Relaxed structures from a DFT study of SiH2I2 adsorbed on hydroxylated anatase TiO2(001), with 4.7 terminal OH per nm²

They can include metastable forms and reference structures, such as a clean host or a free molecule. Learned potentials proposed many of the starting structures, and made any amorphous part.

A slab (H14I2O78SiTi36), relaxed in r2SCAN+rVV10 with the first 63 atoms held:
131
Lattice="11.3252 0 0 0 11.3252 0 0 0 33" pbc="T T F"
H 8.209 0.358 5
H 1.219 0.565 5.51
H 5.074 3.08 5.616
O 7.602 0.597 5.709
H 11.316 2.146 5.725
O 0.296 0.587 5.818
O 3.492 0.589 5.821
H 3.692 1.567 5.768
H 7.426 2.144 5.76
O 11.254 3.138 5.788
O 4.137 3.077 5.883
O 7.269 3.125 5.881
O 0.017 5.879 6.621
O 3.733 5.895 6.627
O 7.56 5.909 6.598
O 11.28 9.149 6.622
O 3.805 9.166 6.598
O 7.571 9.197 6.658
Ti 11.31 4.165 7.205
Ti 3.755 10.856 7.22
Ti 7.536 10.867 7.233
Ti 3.772 4.221 7.28
Ti 7.527 4.213 7.252
Ti 11.322 10.812 7.269
Ti -0.001 7.499 7.414
Ti 3.772 7.538 7.405
Ti 7.549 7.511 7.417
O 9.453 11.131 7.65
O 5.666 11.151 7.643
O 1.909 3.917 7.657
O 9.411 4.004 7.693
O 5.644 4.198 7.778
O 5.663 7.532 7.775
O 9.434 7.519 7.785
O 1.884 7.566 7.78
O 1.871 10.9 7.752
O 3.765 3.738 9.233
O 7.541 3.722 9.218
O 11.323 3.737 9.187
O 7.551 11.246 9.197
O 11.315 11.25 9.237
O 3.781 11.277 9.204
O 3.774 7.502 9.328
O 7.546 7.479 9.333
O 11.324 7.494 9.337
Ti 1.874 3.714 9.639
Ti 9.431 3.734 9.633
Ti 5.655 11.305 9.639
Ti 9.438 11.298 9.65
Ti 5.659 3.75 9.663
Ti 1.887 7.501 9.727
Ti 5.658 7.518 9.728
Ti 9.437 7.51 9.728
Ti 1.89 11.271 9.658
O 1.877 1.839 10.058
O 5.665 1.846 10.059
O 9.434 1.844 10.06
O 1.883 5.615 10.093
O 5.657 5.631 10.125
O 9.435 5.617 10.103
O 1.894 9.389 10.119
O 5.66 9.404 10.093
O 9.427 9.398 10.096
O 5.643 11.286 11.604
O 9.443 11.296 11.639
O 1.876 3.722 11.672
O 5.668 3.722 11.695
O 9.424 3.725 11.678
O 1.887 7.511 11.672
O 5.658 7.517 11.699
O 9.428 7.508 11.687
O 1.883 11.294 11.655
Ti 1.886 9.413 12.038
Ti 5.655 9.409 12.031
Ti 9.429 9.414 12.029
Ti 5.654 1.827 12.081
Ti 1.887 1.86 12.106
Ti 9.43 1.867 12.096
Ti 1.881 5.61 12.097
Ti 5.667 5.588 12.126
Ti 9.43 5.601 12.126
O 3.769 9.412 12.439
O 7.542 9.414 12.421
O 11.323 9.381 12.428
O 3.765 1.845 12.534
O 7.551 1.809 12.508
O 11.315 1.822 12.545
O 3.777 5.617 12.532
O 11.321 5.593 12.539
O 7.539 5.622 12.578
O 5.669 1.418 13.973
O 1.894 6.021 13.994
O 1.878 9.434 13.995
O 9.433 9.412 13.971
O 5.659 9.467 13.982
O 1.885 1.695 14.086
O 9.409 1.72 14.091
O 5.631 5.792 14.118
O 9.45 5.862 14.069
Ti 7.544 9.403 14.344
Ti 11.322 9.4 14.339
Ti 3.771 9.432 14.36
Ti 0 1.444 14.511
Ti 3.79 1.414 14.514
Ti 7.542 1.385 14.478
Ti 0.008 6.078 14.509
Ti 3.77 6.099 14.485
Ti 7.556 6.058 14.563
O 3.8 7.779 15.122
O 7.533 7.776 15.135
O 11.301 7.781 15.131
O 7.601 11.048 15.142
O 11.264 11.102 15.079
O 3.739 11.058 15.171
O 4.089 2.5 15.888
O 7.166 2.514 15.883
O 0.231 5.024 15.912
O 3.426 4.974 15.909
O 11.314 2.479 16.036
H 3.862 3.473 15.963
H 0.098 4.04 16.035
H 7.533 4.064 16.047
O 7.613 5.055 16.002
H 6.219 2.519 16.122
H 2.492 4.979 16.185
H 10.867 2.112 16.817
H 9.734 9.269 16.86
I 1.375 9.815 18.039
Si 10.268 9.788 18.134
I 9.317 0.698 18.467
H 9.845 8.966 19.283

A slab (H14I2O78SiTi36), relaxed in r2SCAN+rVV10 with the first 63 atoms held:
131
Lattice="11.3252 0 0 0 11.3252 0 0 0 33" pbc="T T F"
H 8.209 0.358 5
H 1.219 0.565 5.51
H 5.074 3.08 5.616
O 7.602 0.597 5.709
H 11.316 2.146 5.725
O 0.296 0.587 5.818
O 3.492 0.589 5.821
H 3.692 1.567 5.768
H 7.426 2.144 5.76
O 11.254 3.138 5.788
O 4.137 3.077 5.883
O 7.269 3.125 5.881
O 0.017 5.879 6.621
O 3.733 5.895 6.627
O 7.56 5.909 6.598
O 11.28 9.149 6.622
O 3.805 9.166 6.598
O 7.571 9.197 6.658
Ti 11.31 4.165 7.205
Ti 3.755 10.856 7.22
Ti 7.536 10.867 7.233
Ti 3.772 4.221 7.28
Ti 7.527 4.213 7.252
Ti 11.322 10.812 7.269
Ti -0.001 7.499 7.414
Ti 3.772 7.538 7.405
Ti 7.549 7.511 7.417
O 9.453 11.131 7.65
O 5.666 11.151 7.643
O 1.909 3.917 7.657
O 9.411 4.004 7.693
O 5.644 4.198 7.778
O 5.663 7.532 7.775
O 9.434 7.519 7.785
O 1.884 7.566 7.78
O 1.871 10.9 7.752
O 3.765 3.738 9.233
O 7.541 3.722 9.218
O 11.323 3.737 9.187
O 7.551 11.246 9.197
O 11.315 11.25 9.237
O 3.781 11.277 9.204
O 3.774 7.502 9.328
O 7.546 7.479 9.333
O 11.324 7.494 9.337
Ti 1.874 3.714 9.639
Ti 9.431 3.734 9.633
Ti 5.655 11.305 9.639
Ti 9.438 11.298 9.65
Ti 5.659 3.75 9.663
Ti 1.887 7.501 9.727
Ti 5.658 7.518 9.728
Ti 9.437 7.51 9.728
Ti 1.89 11.271 9.658
O 1.877 1.839 10.058
O 5.665 1.846 10.059
O 9.434 1.844 10.06
O 1.883 5.615 10.093
O 5.657 5.631 10.125
O 9.435 5.617 10.103
O 1.894 9.389 10.119
O 5.66 9.404 10.093
O 9.427 9.398 10.096
O 5.648 11.292 11.62
O 9.428 11.289 11.633
O 1.872 3.72 11.669
O 5.67 3.722 11.691
O 9.428 3.722 11.679
O 1.883 7.512 11.669
O 5.648 7.517 11.699
O 9.442 7.506 11.689
O 1.89 11.294 11.656
Ti 1.882 9.413 12.039
Ti 5.649 9.414 12.032
Ti 9.432 9.41 12.031
Ti 5.657 1.84 12.095
Ti 1.885 1.862 12.101
Ti 9.425 1.858 12.086
Ti 1.883 5.614 12.095
Ti 5.664 5.592 12.123
Ti 9.439 5.597 12.127
O 3.767 9.411 12.44
O 7.541 9.382 12.42
O 11.32 9.394 12.433
O 3.764 1.835 12.542
O 7.549 1.801 12.505
O 11.315 1.795 12.522
O 0 5.59 12.542
O 3.775 5.604 12.523
O 7.545 5.622 12.571
O 5.682 1.573 14.032
O 1.897 6.053 13.984
O 1.878 9.412 13.992
O 9.429 9.425 13.977
O 5.657 9.489 13.98
O 9.418 1.686 14.063
O 1.861 1.751 14.092
O 5.632 5.779 14.104
O 9.456 5.841 14.076
Ti 7.539 9.379 14.335
Ti 3.765 9.442 14.36
Ti 11.319 9.409 14.351
Ti 0.005 1.443 14.49
Ti 7.556 1.379 14.487
Ti 3.783 1.462 14.527
Ti 7.554 6.032 14.549
Ti 0.016 6.09 14.511
Ti 3.773 6.099 14.479
O 3.838 7.779 15.093
O 7.522 7.756 15.117
O 11.289 7.786 15.145
O 3.72 11.095 15.133
O 7.579 11.05 15.113
O 11.3 11.099 15.084
O 3.917 2.496 15.948
O 0.296 5.039 15.915
O 3.404 5.01 15.92
O 7.497 2.413 16.028
O 11.162 2.521 15.995
H 3.793 3.486 16.016
H 0.136 4.054 15.997
O 7.586 4.998 15.964
H 7.567 4.008 16.05
H 2.462 5.02 16.172
H 10.328 2.439 16.477
H 6.79 2.168 16.644
H 2.668 0.972 17.662
I 1.93 9.155 17.813
I 5.565 10.916 18.152
Si 3.15 11.168 18.474
H 2.922 0.046 19.918

A slab (H14I2O78SiTi36), relaxed in r2SCAN+rVV10 with the first 63 atoms held:
131
Lattice="11.3252 0 0 0 11.3252 0 0 0 33" pbc="T T F"
H 8.209 0.358 5
H 1.219 0.565 5.51
H 5.074 3.08 5.616
O 7.602 0.597 5.709
H 11.316 2.146 5.725
O 0.296 0.587 5.818
O 3.492 0.589 5.821
H 3.692 1.567 5.768
H 7.426 2.144 5.76
O 11.254 3.138 5.788
O 4.137 3.077 5.883
O 7.269 3.125 5.881
O 0.017 5.879 6.621
O 3.733 5.895 6.627
O 7.56 5.909 6.598
O 11.28 9.149 6.622
O 3.805 9.166 6.598
O 7.571 9.197 6.658
Ti 11.31 4.165 7.205
Ti 3.755 10.856 7.22
Ti 7.536 10.867 7.233
Ti 3.772 4.221 7.28
Ti 7.527 4.213 7.252
Ti 11.322 10.812 7.269
Ti -0.001 7.499 7.414
Ti 3.772 7.538 7.405
Ti 7.549 7.511 7.417
O 9.453 11.131 7.65
O 5.666 11.151 7.643
O 1.909 3.917 7.657
O 9.411 4.004 7.693
O 5.644 4.198 7.778
O 5.663 7.532 7.775
O 9.434 7.519 7.785
O 1.884 7.566 7.78
O 1.871 10.9 7.752
O 3.765 3.738 9.233
O 7.541 3.722 9.218
O 11.323 3.737 9.187
O 7.551 11.246 9.197
O 11.315 11.25 9.237
O 3.781 11.277 9.204
O 3.774 7.502 9.328
O 7.546 7.479 9.333
O 11.324 7.494 9.337
Ti 1.874 3.714 9.639
Ti 9.431 3.734 9.633
Ti 5.655 11.305 9.639
Ti 9.438 11.298 9.65
Ti 5.659 3.75 9.663
Ti 1.887 7.501 9.727
Ti 5.658 7.518 9.728
Ti 9.437 7.51 9.728
Ti 1.89 11.271 9.658
O 1.877 1.839 10.058
O 5.665 1.846 10.059
O 9.434 1.844 10.06
O 1.883 5.615 10.093
O 5.657 5.631 10.125
O 9.435 5.617 10.103
O 1.894 9.389 10.119
O 5.66 9.404 10.093
O 9.427 9.398 10.096
O 5.646 11.287 11.609
O 9.439 11.294 11.634
O 1.874 3.721 11.67
O 5.672 3.722 11.692
O 9.425 3.722 11.678
O 1.885 7.513 11.67
O 5.654 7.517 11.7
O 9.436 7.508 11.69
O 1.886 11.294 11.657
Ti 1.885 9.413 12.04
Ti 5.654 9.409 12.034
Ti 9.432 9.413 12.031
Ti 5.655 1.831 12.083
Ti 1.888 1.861 12.104
Ti 9.427 1.86 12.093
Ti 1.88 5.612 12.094
Ti 5.67 5.588 12.124
Ti 9.433 5.597 12.125
O 3.768 9.412 12.444
O 7.544 9.405 12.424
O 11.322 9.392 12.434
O 3.765 1.843 12.532
O 7.551 1.807 12.507
O 11.315 1.812 12.541
O 3.777 5.609 12.526
O 11.323 5.59 12.535
O 7.542 5.625 12.572
O 5.67 1.465 13.987
O 1.893 6.043 13.984
O 1.88 9.415 13.996
O 9.434 9.447 13.977
O 5.658 9.474 13.983
O 1.883 1.72 14.089
O 9.411 1.688 14.084
O 5.634 5.77 14.115
O 9.453 5.836 14.071
Ti 7.544 9.401 14.345
Ti 11.32 9.409 14.35
Ti 3.768 9.429 14.364
Ti 0.004 1.442 14.504
Ti 3.789 1.427 14.517
Ti 7.545 1.382 14.482
Ti 0.009 6.083 14.503
Ti 3.772 6.087 14.476
Ti 7.557 6.047 14.559
O 3.826 7.765 15.105
O 7.534 7.768 15.118
O 11.277 7.783 15.121
O 7.579 11.05 15.145
O 11.316 11.105 15.105
O 3.736 11.071 15.155
O 4.047 2.485 15.923
O 7.226 2.494 15.916
O 0.276 5.039 15.913
O 3.391 4.968 15.896
O 11.267 2.51 16.008
H 3.837 3.463 15.985
H 0.105 4.059 16.023
O 7.612 5.05 16.001
H 7.56 4.059 16.057
H 2.443 4.96 16.128
H 6.293 2.49 16.197
H 10.791 2.164 16.781
H 1.876 0.918 17.348
I 1.938 9.047 17.817
Si 1.402 0.018 18.415
I 10.301 0.337 18.654
H 2.009 0.321 19.724

A slab (H14I2O78SiTi36), relaxed in r2SCAN+rVV10 with the first 63 atoms held:
131
Lattice="11.3252 0 0 0 11.3252 0 0 0 33" pbc="T T F"
H 8.209 0.358 5
H 1.219 0.565 5.51
H 5.074 3.08 5.616
O 7.602 0.597 5.709
H 11.316 2.146 5.725
O 0.296 0.587 5.818
O 3.492 0.589 5.821
H 3.692 1.567 5.768
H 7.426 2.144 5.76
O 11.254 3.138 5.788
O 4.137 3.077 5.883
O 7.269 3.125 5.881
O 0.017 5.879 6.621
O 3.733 5.895 6.627
O 7.56 5.909 6.598
O 11.28 9.149 6.622
O 3.805 9.166 6.598
O 7.571 9.197 6.658
Ti 11.31 4.165 7.205
Ti 3.755 10.856 7.22
Ti 7.536 10.867 7.233
Ti 3.772 4.221 7.28
Ti 7.527 4.213 7.252
Ti 11.322 10.812 7.269
Ti -0.001 7.499 7.414
Ti 3.772 7.538 7.405
Ti 7.549 7.511 7.417
O 9.453 11.131 7.65
O 5.666 11.151 7.643
O 1.909 3.917 7.657
O 9.411 4.004 7.693
O 5.644 4.198 7.778
O 5.663 7.532 7.775
O 9.434 7.519 7.785
O 1.884 7.566 7.78
O 1.871 10.9 7.752
O 3.765 3.738 9.233
O 7.541 3.722 9.218
O 11.323 3.737 9.187
O 7.551 11.246 9.197
O 11.315 11.25 9.237
O 3.781 11.277 9.204
O 3.774 7.502 9.328
O 7.546 7.479 9.333
O 11.324 7.494 9.337
Ti 1.874 3.714 9.639
Ti 9.431 3.734 9.633
Ti 5.655 11.305 9.639
Ti 9.438 11.298 9.65
Ti 5.659 3.75 9.663
Ti 1.887 7.501 9.727
Ti 5.658 7.518 9.728
Ti 9.437 7.51 9.728
Ti 1.89 11.271 9.658
O 1.877 1.839 10.058
O 5.665 1.846 10.059
O 9.434 1.844 10.06
O 1.883 5.615 10.093
O 5.657 5.631 10.125
O 9.435 5.617 10.103
O 1.894 9.389 10.119
O 5.66 9.404 10.093
O 9.427 9.398 10.096
O 5.649 11.289 11.611
O 9.434 11.294 11.637
O 1.871 3.72 11.67
O 5.664 3.722 11.692
O 9.435 3.724 11.678
O 1.886 7.511 11.674
O 5.66 7.517 11.698
O 9.429 7.508 11.687
O 1.887 11.293 11.656
Ti 1.885 9.412 12.042
Ti 5.657 9.41 12.031
Ti 9.428 9.413 12.029
Ti 5.651 1.832 12.085
Ti 1.886 1.86 12.103
Ti 9.433 1.865 12.093
Ti 1.881 5.609 12.097
Ti 5.668 5.59 12.123
Ti 9.434 5.601 12.125
O 3.77 9.41 12.438
O 7.543 9.404 12.429
O 11.32 9.385 12.428
O 3.76 1.837 12.535
O 7.553 1.816 12.502
O 11.318 1.799 12.54
O 3.779 5.616 12.525
O 11.322 5.598 12.537
O 7.542 5.617 12.573
O 5.669 1.489 13.991
O 1.896 5.993 13.996
O 1.879 9.431 13.993
O 9.431 9.416 13.974
O 5.66 9.473 13.98
O 1.875 1.74 14.097
O 9.42 1.725 14.087
O 5.635 5.784 14.113
O 9.451 5.859 14.069
Ti 11.313 9.4 14.341
Ti 3.774 9.433 14.356
Ti 7.543 9.406 14.351
Ti 0.008 1.441 14.511
Ti 3.785 1.434 14.524
Ti 7.549 1.41 14.469
Ti 0.012 6.076 14.511
Ti 3.773 6.09 14.481
Ti 7.557 6.053 14.555
O -0.001 7.78 15.127
O 3.791 7.771 15.099
O 7.527 7.768 15.128
O 7.596 11.075 15.1
O 11.304 11.099 15.086
O 3.723 11.073 15.151
O 4.041 2.482 15.931
O 7.249 2.505 15.927
O 0.23 5.024 15.918
O 3.445 4.979 15.921
O 11.263 2.478 16.048
H 3.858 3.465 15.998
H 0.097 4.04 16.026
O 7.609 5.062 16.006
H 7.549 4.069 16.058
H 6.332 2.464 16.249
H 2.515 4.989 16.207
H 10.647 2.225 16.745
I 5.564 9.714 17.834
H 7.493 7.101 17.873
I 9.58 9.582 17.884
Si 7.521 8.423 18.521
H 7.507 8.338 19.994

A slab (H14I2O78SiTi36), relaxed in r2SCAN+rVV10 with the first 63 atoms held:
131
Lattice="11.3252 0 0 0 11.3252 0 0 0 33" pbc="T T F"
H 8.209 0.358 5
H 1.219 0.565 5.51
H 5.074 3.08 5.616
O 7.602 0.597 5.709
H 11.316 2.146 5.725
O 0.296 0.587 5.818
O 3.492 0.589 5.821
H 3.692 1.567 5.768
H 7.426 2.144 5.76
O 11.254 3.138 5.788
O 4.137 3.077 5.883
O 7.269 3.125 5.881
O 0.017 5.879 6.621
O 3.733 5.895 6.627
O 7.56 5.909 6.598
O 11.28 9.149 6.622
O 3.805 9.166 6.598
O 7.571 9.197 6.658
Ti 11.31 4.165 7.205
Ti 3.755 10.856 7.22
Ti 7.536 10.867 7.233
Ti 3.772 4.221 7.28
Ti 7.527 4.213 7.252
Ti 11.322 10.812 7.269
Ti -0.001 7.499 7.414
Ti 3.772 7.538 7.405
Ti 7.549 7.511 7.417
O 9.453 11.131 7.65
O 5.666 11.151 7.643
O 1.909 3.917 7.657
O 9.411 4.004 7.693
O 5.644 4.198 7.778
O 5.663 7.532 7.775
O 9.434 7.519 7.785
O 1.884 7.566 7.78
O 1.871 10.9 7.752
O 3.765 3.738 9.233
O 7.541 3.722 9.218
O 11.323 3.737 9.187
O 7.551 11.246 9.197
O 11.315 11.25 9.237
O 3.781 11.277 9.204
O 3.774 7.502 9.328
O 7.546 7.479 9.333
O 11.324 7.494 9.337
Ti 1.874 3.714 9.639
Ti 9.431 3.734 9.633
Ti 5.655 11.305 9.639
Ti 9.438 11.298 9.65
Ti 5.659 3.75 9.663
Ti 1.887 7.501 9.727
Ti 5.658 7.518 9.728
Ti 9.437 7.51 9.728
Ti 1.89 11.271 9.658
O 1.877 1.839 10.058
O 5.665 1.846 10.059
O 9.434 1.844 10.06
O 1.883 5.615 10.093
O 5.657 5.631 10.125
O 9.435 5.617 10.103
O 1.894 9.389 10.119
O 5.66 9.404 10.093
O 9.427 9.398 10.096
O 1.836 3.724 11.648
O 5.63 11.303 11.641
O 9.431 11.281 11.624
O 5.727 3.725 11.661
O 9.419 3.717 11.681
O 1.877 7.506 11.678
O 5.658 7.51 11.705
O 9.437 7.512 11.695
O 1.91 11.3 11.668
Ti 9.428 9.406 12.046
Ti 9.43 1.839 12.077
Ti 1.878 1.87 12.078
Ti 5.678 1.854 12.085
Ti 1.847 5.614 12.071
Ti 5.703 5.593 12.094
Ti 9.435 5.59 12.113
Ti 1.942 9.413 12.06
Ti 5.584 9.417 12.061
O 3.762 9.388 12.439
O 7.528 9.398 12.44
O 0 1.776 12.504
O 7.551 1.765 12.501
O 3.772 1.903 12.493
O 3.788 5.582 12.454
O 11.306 5.63 12.508
O 0.002 9.408 12.452
O 7.555 5.667 12.555
O 9.432 1.625 14.02
O 1.887 5.848 13.972
O 1.905 9.366 14.025
O 9.421 9.45 14.007
O 5.623 9.456 14.019
O 1.863 1.932 14.097
O 5.693 1.858 14.074
O 5.65 5.507 14.104
O 9.46 5.728 14.091
Ti 7.506 9.381 14.322
Ti 11.323 9.405 14.338
Ti 3.778 1.614 14.449
Ti 3.796 5.885 14.354
Ti 7.559 1.424 14.495
Ti 0.012 1.464 14.475
Ti 0.009 6.035 14.508
Ti 7.556 5.982 14.554
Ti 3.739 9.389 14.562
O 3.772 11.268 14.744
O 3.913 7.539 14.755
O 7.499 7.714 15.045
O 0.056 11.112 15.046
O 11.301 7.734 15.076
O 7.489 11.095 15.073
O 11.008 2.538 15.951
H 0.094 4.049 16.029
O 3.185 4.857 15.988
O 0.354 5.013 15.95
O 7.62 5.031 16.028
O 7.819 2.426 16.05
H 7.69 4.047 16.123
H 2.201 4.907 16.096
O 3.854 2.405 16.182
H 3.471 3.909 16.177
H 10.085 2.523 16.254
H 7.402 2.151 16.879
I 3.433 9.366 17.242
H 5.449 0.755 17.307
Si 4.437 1.794 17.591
H 3.345 1.348 18.469
I 5.63 3.596 18.762

A slab (H14I2O78SiTi36), relaxed in r2SCAN+rVV10 with the first 63 atoms held:
131
Lattice="11.3252 0 0 0 11.3252 0 0 0 33" pbc="T T F"
H 8.209 0.358 5
H 1.219 0.565 5.51
H 5.074 3.08 5.616
O 7.602 0.597 5.709
H 11.316 2.146 5.725
O 0.296 0.587 5.818
O 3.492 0.589 5.821
H 3.692 1.567 5.768
H 7.426 2.144 5.76
O 11.254 3.138 5.788
O 4.137 3.077 5.883
O 7.269 3.125 5.881
O 0.017 5.879 6.621
O 3.733 5.895 6.627
O 7.56 5.909 6.598
O 11.28 9.149 6.622
O 3.805 9.166 6.598
O 7.571 9.197 6.658
Ti 11.31 4.165 7.205
Ti 3.755 10.856 7.22
Ti 7.536 10.867 7.233
Ti 3.772 4.221 7.28
Ti 7.527 4.213 7.252
Ti 11.322 10.812 7.269
Ti -0.001 7.499 7.414
Ti 3.772 7.538 7.405
Ti 7.549 7.511 7.417
O 9.453 11.131 7.65
O 5.666 11.151 7.643
O 1.909 3.917 7.657
O 9.411 4.004 7.693
O 5.644 4.198 7.778
O 5.663 7.532 7.775
O 9.434 7.519 7.785
O 1.884 7.566 7.78
O 1.871 10.9 7.752
O 3.765 3.738 9.233
O 7.541 3.722 9.218
O 11.323 3.737 9.187
O 7.551 11.246 9.197
O 11.315 11.25 9.237
O 3.781 11.277 9.204
O 3.774 7.502 9.328
O 7.546 7.479 9.333
O 11.324 7.494 9.337
Ti 1.874 3.714 9.639
Ti 9.431 3.734 9.633
Ti 5.655 11.305 9.639
Ti 9.438 11.298 9.65
Ti 5.659 3.75 9.663
Ti 1.887 7.501 9.727
Ti 5.658 7.518 9.728
Ti 9.437 7.51 9.728
Ti 1.89 11.271 9.658
O 1.877 1.839 10.058
O 5.665 1.846 10.059
O 9.434 1.844 10.06
O 1.883 5.615 10.093
O 5.657 5.631 10.125
O 9.435 5.617 10.103
O 1.894 9.389 10.119
O 5.66 9.404 10.093
O 9.427 9.398 10.096
O 1.789 3.72 11.645
O 1.866 11.298 11.643
O 5.685 11.302 11.623
O 9.411 11.28 11.626
O 5.731 3.728 11.671
O 9.455 3.729 11.676
O 1.956 7.503 11.707
O 5.622 7.516 11.709
O 9.417 7.514 11.693
Ti 1.826 1.845 12.049
Ti 9.418 9.405 12.042
Ti 9.409 1.846 12.054
Ti 5.706 1.851 12.059
Ti 1.946 5.586 12.1
Ti 5.653 5.603 12.136
Ti 9.422 5.596 12.103
Ti 1.97 9.402 12.065
Ti 5.589 9.417 12.058
O 3.756 1.863 12.433
O 0.008 9.409 12.43
O 7.528 9.388 12.447
O 3.776 9.522 12.434
O 7.56 1.788 12.471
O 11.285 1.755 12.476
O 3.781 5.51 12.487
O 0.002 5.752 12.496
O 7.576 5.665 12.564
O 9.409 1.685 14.022
O 1.806 1.84 14.034
O 5.706 1.753 14.02
O 9.434 9.433 13.997
O 1.901 9.507 14.03
O 5.634 9.482 14.028
O 1.868 5.595 14.074
O 5.669 5.669 14.096
O 9.493 5.659 14.119
Ti 3.76 1.733 14.314
Ti 0.018 9.443 14.293
Ti 7.519 9.385 14.333
Ti 11.305 1.473 14.44
Ti 0.007 6.046 14.397
Ti 7.55 1.416 14.479
O 3.737 7.605 14.493
Ti 3.77 5.883 14.567
Ti 7.545 6.001 14.553
Ti 3.775 9.524 14.577
O 3.753 0.052 14.887
O 0.04 7.709 14.964
O 11.298 11.138 15.042
O 3.786 3.417 15.129
O 7.545 7.726 15.073
O 7.538 11.087 15.08
O 11.028 2.631 15.915
O 7.695 2.437 16.03
H 4.093 3.527 16.043
O 7.584 5.036 16.027
H 0.033 3.994 16.082
H 7.644 4.048 16.086
O 0.228 5.026 16.13
H 10.124 2.55 16.259
O 3.749 5.722 16.427
H 1.123 5.13 16.486
H 7.101 2.249 16.772
I 3.799 9.226 17.256
Si 4.51 5.83 17.846
H 5.815 6.506 17.81
I 5.064 3.436 18.485
H 3.619 6.236 18.946

A slab (H14I2O78SiTi36), relaxed in r2SCAN+rVV10 with the first 63 atoms held:
131
Lattice="11.3252 0 0 0 11.3252 0 0 0 33" pbc="T T F"
H 8.209 0.358 5
H 1.219 0.565 5.51
H 5.074 3.08 5.616
O 7.602 0.597 5.709
H 11.316 2.146 5.725
O 0.296 0.587 5.818
O 3.492 0.589 5.821
H 3.692 1.567 5.768
H 7.426 2.144 5.76
O 11.254 3.138 5.788
O 4.137 3.077 5.883
O 7.269 3.125 5.881
O 0.017 5.879 6.621
O 3.733 5.895 6.627
O 7.56 5.909 6.598
O 11.28 9.149 6.622
O 3.805 9.166 6.598
O 7.571 9.197 6.658
Ti 11.31 4.165 7.205
Ti 3.755 10.856 7.22
Ti 7.536 10.867 7.233
Ti 3.772 4.221 7.28
Ti 7.527 4.213 7.252
Ti 11.322 10.812 7.269
Ti -0.001 7.499 7.414
Ti 3.772 7.538 7.405
Ti 7.549 7.511 7.417
O 9.453 11.131 7.65
O 5.666 11.151 7.643
O 1.909 3.917 7.657
O 9.411 4.004 7.693
O 5.644 4.198 7.778
O 5.663 7.532 7.775
O 9.434 7.519 7.785
O 1.884 7.566 7.78
O 1.871 10.9 7.752
O 3.765 3.738 9.233
O 7.541 3.722 9.218
O 11.323 3.737 9.187
O 7.551 11.246 9.197
O 11.315 11.25 9.237
O 3.781 11.277 9.204
O 3.774 7.502 9.328
O 7.546 7.479 9.333
O 11.324 7.494 9.337
Ti 1.874 3.714 9.639
Ti 9.431 3.734 9.633
Ti 5.655 11.305 9.639
Ti 9.438 11.298 9.65
Ti 5.659 3.75 9.663
Ti 1.887 7.501 9.727
Ti 5.658 7.518 9.728
Ti 9.437 7.51 9.728
Ti 1.89 11.271 9.658
O 1.877 1.839 10.058
O 5.665 1.846 10.059
O 9.434 1.844 10.06
O 1.883 5.615 10.093
O 5.657 5.631 10.125
O 9.435 5.617 10.103
O 1.894 9.389 10.119
O 5.66 9.404 10.093
O 9.427 9.398 10.096
O 1.924 3.722 11.641
O 9.378 3.729 11.648
O 5.652 11.286 11.617
O 9.437 11.298 11.645
O 5.664 3.726 11.696
O 1.875 7.495 11.701
O 5.661 7.529 11.693
O 9.446 7.502 11.697
O 1.875 11.295 11.662
Ti 5.66 9.415 12.046
Ti 5.649 1.837 12.079
Ti 1.911 1.858 12.07
Ti 9.392 1.875 12.055
Ti 1.905 5.591 12.091
Ti 5.672 5.607 12.117
Ti 9.416 5.6 12.104
Ti 1.819 9.406 12.063
Ti 9.493 9.415 12.052
O 11.304 1.864 12.436
O 3.758 9.425 12.45
O 7.558 9.409 12.445
O 11.319 9.4 12.436
O 3.768 1.8 12.503
O 7.54 1.775 12.487
O 0.004 5.56 12.495
O 3.782 5.667 12.514
O 7.546 5.661 12.545
O 5.662 1.588 14.01
O 1.874 1.9 14.05
O 1.851 9.388 14.029
O 5.659 9.447 14.008
O 9.467 9.382 14.016
O 9.403 1.943 14.067
O 1.912 5.607 14.07
O 9.444 5.627 14.078
O 5.65 5.796 14.079
Ti 11.308 1.603 14.338
Ti 3.75 9.429 14.33
Ti 7.565 9.402 14.333
Ti 11.322 5.867 14.448
Ti 3.767 1.466 14.503
Ti 7.552 1.455 14.473
Ti 3.77 6.042 14.493
Ti 11.315 9.379 14.547
Ti 7.552 6.027 14.552
O 11.314 11.276 14.664
O 0.024 7.537 14.835
O 3.759 7.72 15.049
O 7.62 11.105 15.048
O 7.566 7.743 15.085
O 3.701 11.093 15.08
O 3.92 2.467 15.955
O 7.249 2.502 15.965
O 7.519 5.074 16.036
H 3.833 3.456 16.062
H 7.504 4.081 16.096
O 0.086 4.994 16.144
O 3.812 5.037 16.055
O 11.256 2.462 16.166
H 11.283 3.476 16.225
H 6.348 2.421 16.316
H 4.404 5.34 16.755
H 0.464 2.119 16.9
H 1.671 6.646 17.325
I 11.263 9.598 17.25
Si 0.615 5.648 17.561
H 10.805 6.148 18.354
I 1.642 3.832 18.892
